Relaxed structures from a DFT study of interstitial Ni in GaAl7N8 (Cm)

They can include metastable forms and reference structures, such as a clean host or a free molecule. Learned potentials proposed many of the starting structures, and made any amorphous part.

A periodic cell (Al56Ga8N64Ni, charge +2, atomic moments summing to 1.8 μB), relaxed in r2SCAN:
129
Lattice="-10.0192 -6.2314 0.0014 10.0192 -6.2314 -0.0014 -0.0004 -6.2314 10.7936" pbc="T T T"
N -1.902 -9.347 0.002
Al 0.004 -9.347 -0.001
N -6.93 -6.239 0.006
N 3.089 -6.224 0.005
N -1.861 -3.116 0.024
Al -2.515 -10.886 0.905
N 0.61 -10.88 0.928
Al 2.505 -10.907 0.904
Al -7.497 -7.79 0.91
N -4.41 -7.759 0.926
Al -2.515 -7.808 0.905
N 0.609 -7.814 0.928
Al 2.505 -7.787 0.905
N 5.607 -7.754 0.919
Al 7.461 -7.729 0.867
N -4.413 -4.708 0.92
Al -2.558 -4.735 0.868
Al 2.523 -4.673 0.909
N 5.609 -4.703 0.925
N 0.579 -4.609 0.945
N 0.579 -1.621 0.944
Ni -0.825 -3.116 1.798
N -1.898 -10.903 2.698
Al 0 -10.867 2.703
N 3.123 -10.897 2.693
Al 5.008 -10.905 2.701
N -6.927 -7.775 2.708
Al -5.008 -7.785 2.705
N -1.898 -7.791 2.698
Al 0 -7.827 2.704
N 3.122 -7.797 2.694
Al 5.008 -7.788 2.702
N 8.161 -7.81 2.69
N -1.859 -4.653 2.691
N 3.092 -4.689 2.707
Al 5.011 -4.677 2.704
Al 0.132 -13.851 2.802
Al 0.132 -4.843 2.803
N 0.594 -3.115 3.522
Al -2.486 -12.446 3.608
Al 2.551 -12.427 3.618
Al -7.476 -9.347 3.598
N -4.424 -9.347 3.595
Al -2.517 -9.347 3.599
N 0.637 -9.347 3.565
Al 2.531 -9.347 3.602
N 5.598 -9.347 3.598
Al 2.551 -6.268 3.618
N -4.373 -6.225 3.557
Al -2.487 -6.248 3.608
N 5.646 -6.237 3.555
N 0.649 -12.365 3.653
Al 7.458 -9.347 3.67
N 0.648 -6.329 3.653
Ga -0.011 -15.578 5.416
Ga -4.995 -12.462 5.407
N -1.893 -12.465 5.397
N 3.076 -12.464 5.408
Al 0.011 -12.443 5.431
N -6.919 -9.347 5.394
Al -5.004 -9.347 5.399
N -1.951 -9.347 5.393
Ga 0.003 -9.347 5.396
N 3.115 -9.347 5.401
Al 5.013 -9.347 5.41
N 8.068 -9.347 5.416
Al 0.011 -6.25 5.431
Ga -4.995 -6.231 5.407
N -1.893 -6.229 5.397
N 3.076 -6.23 5.409
Al -2.498 -14.012 6.317
N 0.62 -13.987 6.313
Al 2.518 -14.023 6.308
Al -7.501 -10.901 6.309
N -4.388 -10.867 6.322
Al -2.498 -10.903 6.303
N 0.632 -10.931 6.316
Al 2.524 -10.901 6.304
N 5.636 -10.871 6.319
Al 7.522 -10.914 6.316
N -4.388 -7.826 6.322
Al -2.498 -7.791 6.303
N 0.632 -7.762 6.317
Al 2.524 -7.792 6.304
N 5.636 -7.821 6.319
N 0.62 -4.706 6.313
Al -4.99 -14.017 8.097
N -1.889 -14.017 8.101
Al 0.01 -14.02 8.1
N 3.119 -14.028 8.101
Al -10.01 -10.906 8.101
N -6.901 -10.898 8.102
Al -5.002 -10.902 8.1
N -1.887 -10.909 8.102
Al 0.009 -10.923 8.066
N 3.134 -10.914 8.091
Al 5.029 -10.909 8.096
N 8.131 -10.909 8.101
Al -5.002 -7.792 8.1
N -1.887 -7.786 8.102
Al 0.009 -7.772 8.066
N 3.135 -7.781 8.091
N 0.653 -9.347 8.882
Al 2.557 -9.348 8.944
Al -2.487 -15.579 8.993
N 0.589 -15.579 8.995
Al 2.492 -15.579 8.986
Al -7.492 -12.461 8.989
N -4.417 -12.459 9
Al -2.517 -12.469 8.979
N 0.627 -12.455 8.963
Al 2.527 -12.466 8.988
N 5.603 -12.467 8.999
Al 7.502 -12.458 8.978
N -4.368 -9.347 8.967
Al -2.481 -9.348 8.976
N 5.634 -9.347 8.958
N 0.627 -6.239 8.962
Al 0.148 -9.347 10.599
N 3.046 -15.578 10.789
Ga 4.989 -15.578 10.784
Al -5.023 -12.473 10.79
N -1.965 -12.483 10.783
Ga -0.022 -12.478 10.783
Al 4.996 -12.452 10.79
N 8.055 -12.443 10.782
Ga 9.998 -12.448 10.781
N 3.026 -9.347 10.778
Ga 5.005 -9.347 10.786

A periodic cell (Al56Ga8N64Ni), relaxed in r2SCAN:
129
Lattice="-10.0192 -6.2314 0.0014 10.0192 -6.2314 -0.0014 -0.0004 -6.2314 10.7936" pbc="T T T"
N -1.9 -9.347 0.004
Ga 5.005 -9.345 0.001
N -6.911 -6.232 0.003
Al -5.01 -6.228 0.001
Al 5.017 -6.23 0
N -1.898 -3.115 0
Al 0.008 -3.112 0.004
Ga -0.005 -0.003 0.001
Al -2.504 -10.903 0.902
N 0.614 -10.887 0.9
Al 2.507 -10.911 0.904
Al -7.507 -7.786 0.908
N -4.407 -7.756 0.918
Al -2.523 -7.791 0.888
N 0.622 -7.803 0.867
Al 2.517 -7.781 0.898
N 5.638 -7.756 0.913
Al 7.524 -7.792 0.901
N -4.389 -4.705 0.919
Al -2.5 -4.668 0.902
Al 2.512 -4.675 0.905
N 5.625 -4.704 0.92
N 0.618 -4.634 0.914
N 0.617 -1.591 0.923
Al -0.054 -7.78 2.584
Al -5.002 -10.904 2.699
N -1.902 -10.906 2.695
Al -0.002 -10.926 2.669
N 3.137 -10.926 2.689
Al -10.012 -7.791 2.698
N -6.904 -7.785 2.701
Al -5.006 -7.787 2.702
N -1.929 -7.79 2.679
N 3.155 -7.776 2.672
Al 5.037 -7.783 2.691
N 8.127 -7.792 2.697
Al -4.994 -4.68 2.697
N -1.897 -4.666 2.697
Al 0.005 -4.651 2.688
N 3.123 -4.671 2.695
N 0.658 -9.385 3.372
Al -2.482 -12.463 3.595
N 0.594 -12.469 3.595
Al 2.503 -12.463 3.591
Al -2.515 -9.351 3.583
Al 2.567 -9.356 3.563
Al -7.49 -9.346 3.596
N -4.415 -9.346 3.598
N 5.612 -9.348 3.592
Al 7.512 -9.344 3.589
N -4.379 -6.233 3.561
Al -2.488 -6.226 3.594
N 0.595 -6.181 3.567
Al 2.522 -6.23 3.588
N 5.648 -6.226 3.558
N 0.631 -3.106 3.556
Ni 0.893 -7.971 4.601
Ga -0.001 -15.558 5.389
Ga -5.004 -12.461 5.393
N -1.902 -12.464 5.402
Al 0.006 -12.494 5.394
N 3.055 -12.463 5.393
Ga 5.009 -12.459 5.393
N -2.028 -9.378 5.415
N 3.141 -9.358 5.404
N -6.908 -9.341 5.398
Al -5.004 -9.345 5.4
Al 5.032 -9.346 5.397
N 8.062 -9.344 5.392
N -1.934 -6.213 5.407
N 3.083 -6.21 5.399
Al -0.055 -6.127 5.446
Ga -0.136 -9.531 5.515
Al -2.499 -14.019 6.307
N 0.62 -13.991 6.323
Al 2.513 -14.023 6.302
Al -7.503 -10.893 6.306
N -4.415 -10.875 6.332
Al -2.547 -10.939 6.326
Al 2.529 -10.9 6.303
N 5.623 -10.871 6.325
Al 7.503 -10.893 6.314
N -4.4 -7.818 6.323
Al -2.51 -7.778 6.314
Al 2.548 -7.775 6.33
N 5.631 -7.818 6.323
N 0.621 -4.652 6.332
N 0.628 -11.01 6.365
N 0.635 -7.624 6.444
Al 0.009 -17.135 8.109
Al -4.993 -14.023 8.107
N -1.896 -14.017 8.1
Al 0.006 -14.021 8.099
N 3.109 -14.025 8.098
Al 5.008 -14.022 8.099
N -6.916 -10.902 8.105
Al -5.021 -10.905 8.107
N -1.899 -10.911 8.103
Al 0.001 -10.919 8.131
N 3.113 -10.9 8.101
Al 5.011 -10.9 8.101
N 8.126 -10.91 8.099
N -1.91 -7.785 8.107
Al -0.009 -7.774 8.138
N 3.136 -7.793 8.118
Al -2.482 -15.581 8.996
N 0.592 -15.576 8.993
Al 2.494 -15.579 8.992
Al -7.503 -12.464 9
N -4.415 -12.459 8.998
Al -2.516 -12.465 8.994
N 0.631 -12.468 8.958
Al 2.526 -12.462 8.994
N 5.598 -12.462 8.992
Al 7.5 -12.46 8.992
N -4.39 -9.349 8.958
Al -2.496 -9.348 8.998
N 0.591 -9.349 9.002
Al 2.498 -9.345 8.991
N 5.645 -9.349 8.959
N 0.623 -6.223 8.98
Al 0.009 -15.584 10.787
N 3.053 -15.579 10.791
N -1.958 -12.46 10.79
N 3.113 -12.457 10.791
N 8.06 -12.463 10.79
Ga -0.003 -12.447 10.777
N 3.052 -9.347 10.79
Ga 5.002 -9.348 10.789

A periodic cell (Al56Ga8N64Ni, charge -2), relaxed in r2SCAN:
129
Lattice="-10.0192 -6.2314 0.0014 10.0192 -6.2314 -0.0014 -0.0004 -6.2314 10.7936" pbc="T T T"
N -1.902 -9.355 0
Ga 5.007 -9.352 0.011
Al 0.006 -9.342 0.025
N 3.053 -9.349 0.012
Ga 0.002 -6.25 0.018
N -6.914 -6.23 0.004
Al -5.009 -6.231 0.001
N 3.102 -6.239 0.003
Al 5.01 -6.24 0.003
N 8.067 -6.239 -0.001
N -1.897 -3.123 0.002
Ga -0.001 -0.001 0.001
Al -2.496 -10.913 0.895
N 0.618 -10.888 0.909
Al 2.508 -10.911 0.92
Al -7.514 -7.788 0.904
N -4.41 -7.753 0.894
Al -2.514 -7.795 0.889
Al 2.496 -7.792 0.932
N 5.651 -7.762 0.914
Al 7.54 -7.798 0.905
N -4.368 -4.709 0.915
Al -2.476 -4.68 0.905
Al 2.496 -4.682 0.901
N 5.63 -4.722 0.901
N 0.61 -4.636 0.91
N 0.613 -1.597 0.919
N 0.61 -7.822 0.954
N -1.96 -7.795 2.636
N -1.881 -10.933 2.674
Al 0.038 -10.884 2.703
N 3.19 -10.943 2.679
Al -9.987 -7.795 2.709
N -6.928 -7.772 2.689
Al -5.033 -7.78 2.669
N 3.196 -7.771 2.686
Al 5.068 -7.784 2.695
N 8.145 -7.802 2.7
Al -4.966 -4.687 2.691
N -1.873 -4.669 2.697
Al 0.045 -4.674 2.706
N 3.109 -4.69 2.672
Al 4.978 -4.703 2.662
Al 0.008 -7.829 2.834
N 0.865 -9.414 3.416
Al -2.669 -9.456 3.527
N -4.548 -9.365 3.47
Al -2.454 -12.468 3.601
N 0.598 -12.461 3.59
Al 2.504 -12.452 3.587
Al -7.438 -9.353 3.614
Al 2.658 -9.358 3.562
N 5.642 -9.353 3.592
Al 7.547 -9.354 3.599
N -4.399 -6.237 3.559
Al -2.521 -6.211 3.585
N 0.683 -6.184 3.559
Al 2.534 -6.236 3.581
N 5.674 -6.226 3.55
N 0.66 -3.11 3.559
Ni -1.505 -8.03 4.638
Ga 0.148 -9.225 5.324
N -1.885 -12.457 5.408
Al 0.031 -12.432 5.4
N 3.039 -12.443 5.388
Ga 4.988 -12.427 5.398
Ga -9.981 -9.371 5.402
N -6.85 -9.356 5.406
Al -4.779 -9.369 5.412
N -2.796 -9.405 5.419
Al 5.066 -9.35 5.403
N 3.183 -9.344 5.396
N 8.09 -9.34 5.399
Al 0.024 -6.365 5.362
Ga 5.015 -6.265 5.385
N -1.958 -6.181 5.431
N 3.099 -6.239 5.367
Al -2.467 -14.016 6.302
N 0.636 -13.982 6.315
Al 2.553 -14.039 6.292
Al -7.476 -10.911 6.288
Al -2.608 -10.948 6.33
N 0.639 -10.901 6.307
Al 2.521 -10.88 6.294
N 5.638 -10.855 6.335
Al 7.531 -10.897 6.313
Al 2.632 -7.776 6.333
N 5.664 -7.838 6.327
N 0.634 -4.736 6.303
N -4.505 -11.002 6.409
Al -2.667 -7.791 6.428
N -4.542 -7.724 6.404
N 0.841 -7.68 6.459
Al -4.949 -14.026 8.118
N -1.884 -14.015 8.1
Al 0.023 -14.015 8.093
N 3.063 -14.027 8.131
Al 4.945 -14.01 8.147
N -6.942 -10.909 8.127
Al -5.054 -10.93 8.139
N -1.899 -10.905 8.095
Al 0.001 -10.884 8.07
N 3.121 -10.901 8.1
Al 5.021 -10.904 8.101
N 8.136 -10.914 8.106
N -1.9 -7.79 8.14
Al 0.023 -7.788 8.088
N 3.198 -7.8 8.143
Al 0.025 -4.695 8.079
Al -2.46 -15.586 8.994
N 0.575 -15.582 9.003
Al 2.47 -15.587 9.008
Al -7.507 -12.482 8.995
N -4.394 -12.465 9.022
Al -2.496 -12.457 8.993
Al 2.499 -12.453 8.999
N 5.598 -12.459 9.013
Al 7.507 -12.461 9.001
N 0.611 -12.445 8.955
N -4.403 -9.351 8.964
Al -2.5 -9.356 8.999
N 5.667 -9.362 8.964
N 0.602 -9.347 8.999
Al 2.508 -9.342 8.985
N 0.621 -6.239 8.979
N -1.949 -12.466 10.785
Al 0.008 -9.351 10.786
N 3.051 -9.354 10.79
Ga 5.007 -9.354 10.788

A periodic cell (Al56Ga8N64Ni, charge -1, atomic moments summing to 0.6 μB), relaxed in r2SCAN:
129
Lattice="-10.0192 -6.2314 0.0014 10.0192 -6.2314 -0.0014 -0.0004 -6.2314 10.7936" pbc="T T T"
N -1.902 -9.348 0.008
Al 0.01 -9.349 0.002
N 3.044 -9.348 0.002
Ga 4.996 -9.347 0.005
N -6.916 -6.236 0.002
Al -5.017 -6.233 0.007
N -1.964 -6.231 0.005
N 3.109 -6.224 0.001
Al 5.013 -6.229 0.001
N 8.058 -6.231 0.003
N -1.9 -3.116 0.005
Al 0.011 -3.11 0.015
N 3.068 -3.115 0.006
Ga 5.012 -3.119 0.002
Al -2.497 -10.905 0.911
N 0.608 -10.892 0.897
Al 2.497 -10.914 0.907
Al -7.51 -7.787 0.91
N -4.402 -7.755 0.923
Al -2.515 -7.793 0.9
N 0.615 -7.789 0.865
Al 2.506 -7.78 0.906
N 5.635 -7.757 0.913
Al 7.522 -7.791 0.903
N -4.391 -4.706 0.92
Al -2.502 -4.67 0.904
Al 2.511 -4.672 0.908
N 5.63 -4.709 0.923
N 0.617 -4.634 0.922
N 0.616 -1.589 0.932
Al -0.032 -7.778 2.61
Al -5.006 -10.901 2.699
N -1.896 -10.906 2.699
Al 0.008 -10.899 2.686
N 3.143 -10.928 2.688
Al -10.01 -7.784 2.7
N -6.908 -7.781 2.702
Al -5.01 -7.789 2.703
N -1.922 -7.788 2.685
N 3.161 -7.767 2.676
Al 5.037 -7.781 2.693
N 8.128 -7.793 2.699
Al -4.994 -4.683 2.699
N -1.895 -4.665 2.7
N 3.12 -4.674 2.696
Al 0.009 -4.649 2.688
N 0.707 -9.347 3.293
Al -2.477 -12.459 3.597
N 0.591 -12.465 3.594
Al 2.499 -12.458 3.592
Al -2.507 -9.353 3.59
Al -7.487 -9.347 3.597
N -4.424 -9.346 3.588
Al 2.56 -9.349 3.56
N 5.616 -9.349 3.59
Al 7.512 -9.344 3.591
N -4.375 -6.234 3.561
Al -2.484 -6.233 3.597
N 0.604 -6.186 3.563
Al 2.512 -6.237 3.589
N 5.655 -6.225 3.552
N 0.63 -3.102 3.555
Ni 0.78 -8.185 4.724
Ga -0.005 -15.552 5.388
N -1.911 -12.471 5.406
Al 0.004 -12.496 5.393
N 3.065 -12.469 5.386
Ga 5.005 -12.461 5.393
N -2.144 -9.399 5.411
N 3.153 -9.363 5.403
Al 5.036 -9.354 5.397
N -6.905 -9.343 5.397
Al -4.992 -9.347 5.401
N 8.056 -9.347 5.393
N -1.924 -6.221 5.406
N 3.102 -6.202 5.378
Ga 5.019 -6.233 5.382
Al -0.027 -6.127 5.408
Ga -0.281 -9.494 5.991
Al -2.5 -14.023 6.31
N 0.615 -14.004 6.322
Al 2.51 -14.023 6.3
Al -2.584 -10.954 6.338
Al -7.511 -10.9 6.3
N -4.447 -10.891 6.345
Al 2.521 -10.907 6.299
N 5.63 -10.876 6.327
Al 7.511 -10.905 6.313
N -4.42 -7.809 6.332
Al -2.532 -7.787 6.319
Al 2.579 -7.759 6.315
N 5.63 -7.824 6.324
N 0.611 -4.633 6.316
N 0.67 -11.113 6.39
N 0.748 -7.453 6.455
Al -4.988 -14.029 8.113
N -1.898 -14.022 8.103
Al 0.007 -14.015 8.101
N 3.096 -14.025 8.104
Al 4.997 -14.02 8.105
N -6.931 -10.911 8.107
Al -5.037 -10.915 8.118
N -1.934 -10.934 8.124
Al -0.011 -10.896 8.13
N 3.125 -10.9 8.103
Al 5.014 -10.903 8.103
N 8.125 -10.912 8.1
N -1.942 -7.774 8.122
Al -0.021 -7.83 8.091
N 3.153 -7.8 8.119
Al 0.012 -4.689 8.1
Al -2.474 -15.586 8.999
N 0.584 -15.582 8.994
Al 2.483 -15.583 8.994
Al -7.524 -12.482 8.993
N -4.423 -12.468 9.008
Al -2.525 -12.477 9.006
N 0.619 -12.462 8.969
Al 2.512 -12.454 8.993
N 5.593 -12.461 8.998
Al 7.497 -12.457 9
N -4.406 -9.352 8.963
Al -2.507 -9.352 8.996
N 5.653 -9.355 8.963
Al 2.511 -9.347 8.998
N 0.604 -6.248 8.975
N 0.625 -9.353 9.051
Ga -0.009 -12.444 10.778
Ga -0.006 -6.238 10.787

A periodic cell (Al56Ga8N64Ni, charge +1, atomic moments summing to 0.9 μB), relaxed in r2SCAN:
129
Lattice="-10.0192 -6.2314 0.0014 10.0192 -6.2314 -0.0014 -0.0004 -6.2314 10.7936" pbc="T T T"
N -1.899 -9.348 0.002
N -6.91 -6.236 0.006
Al -5.007 -6.229 0
N -1.897 -3.121 0
Al 0.006 -3.119 0.009
N 3.05 -3.119 0.001
Ga -0.006 -0.006 0.003
Al -2.504 -10.905 0.898
N 0.618 -10.88 0.909
Al 2.511 -10.916 0.889
Al -7.509 -7.789 0.909
N -4.408 -7.758 0.919
Al -2.527 -7.795 0.884
N 0.625 -7.82 0.879
Al 2.522 -7.784 0.881
N 5.638 -7.757 0.908
Al 7.526 -7.796 0.898
N -4.385 -4.707 0.917
Al -2.498 -4.673 0.901
Al 2.511 -4.678 0.898
N 5.627 -4.706 0.918
N 0.615 -4.649 0.928
N 0.616 -1.594 0.925
Al -0.072 -7.803 2.577
Al -4.995 -10.902 2.693
N -1.897 -10.903 2.696
Al -0.002 -10.934 2.67
N 3.141 -10.948 2.674
N -6.91 -7.791 2.703
Al -5.014 -7.79 2.699
N -1.926 -7.799 2.685
N 3.152 -7.783 2.665
Al 5.047 -7.786 2.681
N 8.12 -7.797 2.698
Al -4.984 -4.691 2.689
N -1.896 -4.679 2.703
Al -0.002 -4.668 2.696
N 3.126 -4.661 2.688
Al 0.002 -1.569 2.698
N 0.653 -9.388 3.474
Al 2.62 -9.393 3.523
Al -2.484 -12.466 3.593
N 0.591 -12.468 3.593
Al 2.498 -12.475 3.589
Al -2.533 -9.356 3.578
N 5.601 -9.352 3.59
Al 7.509 -9.351 3.591
Al -7.496 -9.344 3.599
N -4.422 -9.348 3.597
N -4.384 -6.239 3.562
Al -2.502 -6.234 3.594
N 0.594 -6.237 3.591
Al 2.576 -6.205 3.565
N 5.641 -6.229 3.555
N 0.625 -3.126 3.561
Ni 1.109 -7.874 4.57
Ga -0.008 -15.558 5.395
Ga -4.992 -12.452 5.393
N -1.908 -12.46 5.4
Al -0.001 -12.483 5.392
N 3.046 -12.456 5.391
Ga 4.998 -12.459 5.393
N -2.011 -9.353 5.4
N -6.914 -9.339 5.399
Al -5.011 -9.343 5.399
N 3.092 -9.33 5.389
Al 5.019 -9.339 5.391
N 8.055 -9.346 5.394
N -1.938 -6.22 5.409
N 3.076 -6.214 5.399
Ga -0.132 -9.48 5.464
Al -0.081 -6.127 5.468
Al -2.506 -14.017 6.307
N 0.612 -13.985 6.319
Al 2.506 -14.019 6.303
N 0.615 -10.967 6.335
Al -7.505 -10.885 6.309
N -4.407 -10.868 6.327
Al -2.536 -10.928 6.321
Al 2.513 -10.9 6.301
N 5.605 -10.862 6.316
Al 7.489 -10.889 6.316
N -4.409 -7.816 6.32
Al -2.529 -7.778 6.321
N 5.616 -7.818 6.322
N 0.617 -4.668 6.337
Al 2.61 -7.76 6.393
N 0.644 -7.704 6.412
Al 0.001 -17.131 8.115
Al -4.978 -14.02 8.12
N -1.902 -14.016 8.098
Al 0 -14.018 8.095
N 3.106 -14.022 8.095
Al 5.003 -14.021 8.099
N -6.912 -10.9 8.102
Al -5.015 -10.901 8.105
N -1.897 -10.907 8.098
Al -0.001 -10.91 8.118
N 3.106 -10.894 8.093
Al 5.005 -10.899 8.098
N 8.121 -10.909 8.096
N -1.903 -7.785 8.103
Al -0.009 -7.777 8.146
N 3.147 -7.79 8.152
Al -2.486 -15.58 8.996
N 0.589 -15.573 8.99
Al 2.492 -15.575 8.986
Al -7.497 -12.452 9.011
N -4.411 -12.455 8.998
Al -2.513 -12.46 8.992
N 0.625 -12.462 8.951
Al 2.521 -12.46 8.987
N 5.596 -12.459 8.986
Al 7.497 -12.459 8.991
Al 2.498 -9.351 9.003
N 5.642 -9.352 8.96
N -4.388 -9.345 8.954
Al -2.495 -9.348 8.997
N 0.593 -9.347 9.001
N 0.627 -6.224 8.972
Al 0.006 -15.589 10.778
N 3.055 -15.583 10.784
N -1.954 -12.466 10.79
Ga -0.004 -12.455 10.774
N 3.111 -12.458 10.785
Al 5.018 -12.463 10.788
N 8.062 -12.464 10.787
Ga 5.001 -9.351 10.79
Ga -5.01 -9.348 10.789

A periodic cell (Al56Ga8N64Ni, charge +3, atomic moments summing to 0.9 μB), relaxed in r2SCAN:
129
Lattice="-10.0192 -6.2314 0.0014 10.0192 -6.2314 -0.0014 -0.0004 -6.2314 10.7936" pbc="T T T"
Ga -4.962 -9.347 0.024
N -1.909 -9.349 0.007
N -1.942 -6.223 0.004
N 8.082 -6.244 0.004
N -1.899 -3.117 0.003
N 2.979 -3.116 0.104
Al -7.38 -7.569 0.825
Al 2.624 -4.897 0.81
Al -2.494 -10.906 0.911
N 0.621 -10.878 0.929
Al 2.517 -10.861 0.909
Al -2.496 -7.79 0.91
N 0.619 -7.822 0.928
Al 2.514 -7.836 0.908
N 5.64 -7.771 0.933
Al 7.515 -7.801 0.909
N -4.412 -7.74 0.921
N -4.379 -4.691 0.934
Al -2.504 -4.665 0.909
N 5.609 -4.723 0.918
N 0.67 -4.623 0.938
N 0.68 -1.628 0.949
Ni 1.76 -3.119 1.787
Al -0.053 -13.948 2.729
Al -4.974 -10.904 2.702
N -1.911 -10.901 2.703
Al -0.009 -10.888 2.708
N 3.111 -10.911 2.698
Al 5.013 -10.9 2.704
N -6.93 -7.81 2.687
Al -4.971 -7.783 2.707
N -1.911 -7.793 2.703
Al -0.01 -7.808 2.707
N 3.109 -7.779 2.697
Al 5.011 -7.791 2.703
N 8.113 -7.79 2.705
N -1.905 -4.672 2.705
Al -0.052 -4.749 2.722
N 3.075 -4.638 2.676
N 0.718 -3.116 3.452
Al -2.505 -12.454 3.608
N 0.593 -12.447 3.602
Al 2.484 -12.431 3.616
N -4.442 -9.346 3.609
Al -2.51 -9.347 3.603
N 0.627 -9.347 3.562
Al 2.522 -9.346 3.608
N 5.6 -9.345 3.602
Al 7.49 -9.347 3.591
Al 2.479 -6.258 3.613
N -4.4 -6.23 3.565
Al -2.502 -6.239 3.609
N 0.59 -6.248 3.601
N 5.614 -6.226 3.561
Al -7.324 -9.338 3.804
Ga -5 -12.468 5.411
N -1.894 -12.467 5.396
Al 0.005 -12.451 5.404
N 3.064 -12.464 5.399
Ga 5.021 -12.455 5.41
N -1.955 -9.347 5.396
Ga 0 -9.347 5.399
N 3.111 -9.346 5.405
Al 5.013 -9.346 5.402
N 8.099 -9.348 5.374
N -1.893 -6.227 5.397
Al 0.005 -6.244 5.404
N 3.063 -6.228 5.396
Ga 0.003 -15.579 5.451
N -6.842 -9.347 5.515
Al -4.929 -9.346 5.451
Al -2.494 -14.013 6.302
N 0.641 -13.99 6.303
Al 2.537 -14.003 6.337
Al -7.483 -10.921 6.338
N -4.367 -10.888 6.33
Al -2.48 -10.914 6.309
N 0.626 -10.938 6.32
Al 2.516 -10.895 6.31
N 5.635 -10.862 6.326
Al 7.526 -10.913 6.302
N -4.366 -7.805 6.33
Al -2.48 -7.781 6.309
N 0.626 -7.756 6.321
Al 2.516 -7.798 6.309
N 5.635 -7.83 6.324
N 0.641 -4.705 6.304
Al -4.994 -14.019 8.103
N -1.885 -14.024 8.095
Al 0.01 -14.029 8.096
N 3.137 -14.031 8.1
Al -10.009 -10.899 8.099
N -6.883 -10.897 8.101
Al -4.982 -10.902 8.101
N -1.879 -10.909 8.101
Al 0.008 -10.911 8.085
N 3.119 -10.898 8.123
Al 5.025 -10.907 8.103
N 8.136 -10.904 8.095
Al -4.981 -7.792 8.101
N -1.879 -7.787 8.101
Al 0.008 -7.787 8.086
N 3.119 -7.797 8.121
Al -2.483 -15.579 8.994
N 0.606 -15.58 8.993
Al 2.514 -15.579 8.987
N -4.389 -12.463 8.988
Al -2.493 -12.462 8.977
N 0.643 -12.464 8.956
Al 2.539 -12.489 8.958
N 5.632 -12.462 8.988
Al 7.527 -12.466 8.976
Al -7.478 -12.439 8.961
N -4.371 -9.347 8.961
Al -2.485 -9.348 8.981
N 0.594 -9.349 8.984
Al 2.474 -9.347 8.979
N 5.618 -9.347 8.98
N 0.645 -6.235 8.958
N 3.167 -12.578 10.737
N -6.851 -12.351 10.741
Al -0.043 -9.354 10.725
Ga -0.005 -18.651 10.765
Al 0.001 -15.58 10.787
N 3.066 -15.58 10.784
Ga -0.008 -12.511 10.763
Al 5.072 -12.507 10.771
Al -4.946 -12.419 10.772
Ga -5.002 -9.347 10.788

A periodic cell (Al28Ga4N32Ni), relaxed in r2SCAN:
65
Lattice="-5.0094 -6.2314 -5.3961 5.0094 -6.2314 5.3961 -5.0098 -6.2314 5.3975" pbc="T T T"
Al -4.957 -7.781 -2.689
Al -2.482 -3.115 -1.853
N -4.331 -9.348 -1.811
Al -2.447 -9.348 -1.788
N -4.386 -6.224 -1.798
Al -2.488 -6.237 -1.816
N -1.9 -3.108 -0.116
N -6.899 -12.468 0.01
Al -5.007 -12.448 -0.009
N -1.939 -12.427 -0.017
N -6.952 -9.347 0.035
Ga -4.997 -9.347 0.001
N -1.888 -9.347 0.02
Al 0.002 -9.347 0.024
N -1.938 -6.267 -0.018
Al -5.007 -6.249 -0.01
Al -2.563 -4.762 0.85
Al -7.503 -10.921 0.907
N -4.384 -10.937 0.921
Al -2.493 -10.89 0.912
N 0.625 -10.876 0.921
N -4.383 -7.758 0.921
Al -2.492 -7.804 0.912
N 0.625 -7.82 0.922
N 0.667 -4.662 0.909
N 0.667 -1.57 0.909
Ni -1.514 -3.128 1.787
N -6.885 -14.022 2.704
Al -4.991 -14.012 2.706
N -6.892 -10.92 2.686
Al -4.997 -10.904 2.697
N -1.882 -10.89 2.702
Al 0.015 -10.908 2.699
Al -4.997 -7.791 2.697
N -1.882 -7.806 2.703
Al 0.014 -7.788 2.699
Al 0.055 -4.685 2.709
N -1.896 -13.935 2.755
N -1.898 -4.76 2.765
N 0.633 -9.348 3.541
N -4.441 -15.579 3.617
N -4.38 -12.454 3.56
Al -2.488 -12.427 3.614
N -4.388 -9.347 3.578
Al -2.49 -9.349 3.592
Al -2.489 -6.269 3.616
N -4.38 -6.242 3.561
N 0.624 -6.242 3.599
Al 2.523 -6.227 3.58
Al -2.569 -15.579 3.691
Ga -4.996 -12.462 5.398
N -1.889 -12.459 5.404
Al -4.95 -9.347 5.376
N -1.933 -9.347 5.391
Ga 0.016 -9.347 5.378
Ga -4.997 -6.233 5.399
Al 2.45 -7.704 6.247
Al -2.494 -14.005 6.303
N 0.588 -10.951 6.307
Al -2.461 -10.905 6.304
Al -2.462 -7.791 6.305
N 0.589 -7.744 6.309
N -1.883 -14.006 8.08
N -1.874 -10.905 8.1
Al 0.019 -10.915 8.102
